Relaxed structures: InAs0.9375Sb0.0625/In0.1875Al0.8125As0.5Sb0.5 on InAs(001)

Each layer is strained to the substrate's lattice, and an alloy is one quasirandom cell.

A superlattice of the two layers (Al20As35In28Sb13), relaxed in r2SCAN:
96
Lattice="8.6069 0 0 0 8.6069 0 0 0 36.0476" pbc="T T T"
In 4.306 4.39 0.736
In 4.28 8.541 0.738
In 0.003 4.318 0.762
In 0.038 8.603 0.812
As 2.164 4.328 2.285
As 6.448 4.331 2.28
As 2.18 8.592 2.331
As 6.44 8.592 2.273
In 2.184 2.168 3.808
In 6.427 2.154 3.786
In 6.46 6.463 3.84
In 2.153 6.447 3.859
As 8.603 2.157 5.284
As 4.311 2.158 5.368
As 4.311 6.453 5.38
As 8.605 6.455 5.376
In 0.001 0.038 6.852
In 4.305 0.004 6.902
In 4.307 4.302 6.911
In 8.605 4.269 6.86
As 2.13 0.026 8.408
As 6.479 0.026 8.407
As 2.131 4.277 8.416
As 6.478 4.277 8.415
In 2.059 6.459 9.899
In 6.547 6.457 9.893
In 2.144 2.148 9.991
In 6.462 2.149 9.986
As 4.307 2.14 11.518
As 8.602 2.151 11.532
Sb 4.307 6.463 11.523
As 8.601 6.453 11.53
In 8.59 0.002 13.069
In 4.302 4.208 13.131
In 8.603 4.299 13.073
In 4.317 0.092 13.163
As 2.122 0.021 14.619
As 2.141 4.276 14.625
As 6.459 4.276 14.635
As 6.481 0.022 14.678
In 2.169 6.459 16.114
In 2.125 2.141 16.174
In 6.468 2.169 16.223
In 6.429 6.433 16.16
As 0.018 6.358 17.646
As 4.273 2.128 17.727
As 0.018 2.234 17.748
As 4.276 6.473 17.719
Al 4.207 4.3 18.979
Al 0.1 4.331 19.059
In 0.006 8.564 19.125
Al 4.279 8.605 19.068
As 2.194 4.325 20.438
Sb 6.416 4.309 20.463
As 2.27 8.589 20.532
As 6.319 8.586 20.504
Al 2.197 2.171 21.777
Al 2.267 6.441 21.849
Al 6.401 2.036 21.884
Al 6.307 6.553 21.924
Sb 0.027 2.181 23.315
Sb 8.605 6.415 23.277
Sb 4.262 2.12 23.445
As 4.271 6.487 23.353
Al 4.31 4.449 24.772
Al 8.575 4.317 24.88
Al 4.207 8.455 24.903
In 0.092 8.58 25.019
Sb 2.184 4.423 26.336
Sb 6.396 4.34 26.424
As 2.292 8.451 26.453
Sb 6.334 8.572 26.526
In 2.301 2.071 27.852
Al 6.29 2.179 27.991
Al 2.202 6.52 27.977
Al 6.431 6.429 28.083
As 0.05 6.403 29.297
Sb 8.562 2.222 29.376
As 4.278 6.47 29.418
As 4.352 2.14 29.515
Al 4.217 4.332 30.751
Al 0.133 4.452 30.809
Al 4.31 8.582 30.827
In 0.002 8.496 30.914
As 2.201 4.356 32.214
Sb 6.451 4.363 32.212
As 2.291 8.583 32.284
As 6.324 8.552 32.299
Al 2.183 2.172 33.52
Al 6.444 2.061 33.595
Al 2.297 6.463 33.648
Al 6.307 6.543 33.754
Sb 0.029 2.132 35.074
Sb 4.292 2.165 35.11
Sb 0.024 6.486 35.074
As 4.274 6.465 35.151
